Relaxed crystal structures

Mn3Co4Sn (Im-3m), relaxed in PBE:
{"group": "Im-3m", "cell": {"a": 5.861}, "sites": [["Sn", "2a", 0, 0, 0], ["Mn", "6b", 0, 0.5, 0.5], ["Co", "8c", 0.25, 0.25, 0.25]]}

Fe5CoSn2 (Amm2), relaxed in PBE:
{"group": "Amm2", "cell": {"a": 4.298, "b": 5.407, "c": 9.543}, "sites": [["Sn", "2a", 0, 0, 0.3333], ["Co", "2a", 0, 0, 0.8408], ["Fe", "4d", 0, 0.2764, 0.5752], ["Sn", "2b", 0.5, 0, 0.6708], ["Fe", "2b", 0.5, 0, 0.1536], ["Fe", "4e", 0.5, 0.2729, 0.4279]]}

Sc2Co17 (R-3m), relaxed in PBE:
{"group": "R-3m", "cell": {"a": 8.173, "c": 12.027}, "sites": [["Sc", "6c", 0, 0, 0.3441], ["Co", "6c", 0, 0, 0.0972], ["Co", "9d", 0.5, 0, 0.5], ["Co", "18f", 0.2952, 0, 0], ["Co", "18h", 0.4994, 0.5006, 0.1516]]}
